Relaxed surfaces of TlYS2 (R-3m)

Miller indices refer to the conventional cell with roughly a = 4.0 Å, c = 22.3 Å. A slab's termination, or an adsorbate's site, needn't be the most stable one. Unless it was free, the lattice is the bulk crystal's, which may come from another functional.

A (10-14) slab (10 S, 5 Tl and 5 Y atoms), relaxed in r2SCAN+rVV10:
20
Lattice="3.9945 0 0 0 8.7677 0 0 0 27.459" pbc="T T F"
Tl 1.997 3.243 7.747
S 0 5.764 7.775
S 0 0.676 7.988
Y 1.997 7.551 8.063
Y 0 0.841 10.729
S 1.997 7.703 10.669
Tl 0 5.212 10.791
S 1.997 2.704 10.921
S 0 0.716 13.457
Y 1.997 2.564 13.729
Tl 1.997 6.948 13.729
S 0 4.412 14.002
S 1.997 2.424 16.538
Y 0 4.288 16.73
Tl 0 8.684 16.668
S 1.997 6.193 16.79
Y 1.997 6.345 19.396
S 0 4.452 19.471
Tl 1.997 1.885 19.712
S 0 8.132 19.684

A (10-14) slab (14 S, 7 Tl and 7 Y atoms), relaxed in r2SCAN+rVV10 with the first 10 atoms held:
28
Lattice="3.9945 0 0 0 8.7677 0 0 0 33.3428" pbc="T T F"
Y 1.997 2.564 13.729
Tl 1.997 6.948 13.729
S 0 4.44 13.925
S 1.997 2.508 16.476
Tl 0 0 16.671
Y 0 4.384 16.671
S 1.997 6.26 16.867
S 0 4.328 19.418
Tl 1.997 1.82 19.613
Y 1.997 6.204 19.613
S 0 5.749 7.741
Tl 1.997 3.225 7.761
S 0 0.651 8.01
Y 1.997 7.527 8.062
Y 0 0.799 10.744
S 1.997 7.659 10.678
Tl 0 5.164 10.768
S 1.997 2.658 10.918
S 0 0.704 13.499
S 0 8.064 19.844
S 1.997 6.11 22.425
Tl 0 3.604 22.575
Y 0 7.969 22.599
S 1.997 1.108 22.665
Y 1.997 1.241 25.28
S 0 8.116 25.333
S 0 3.019 25.602
Tl 1.997 5.542 25.581
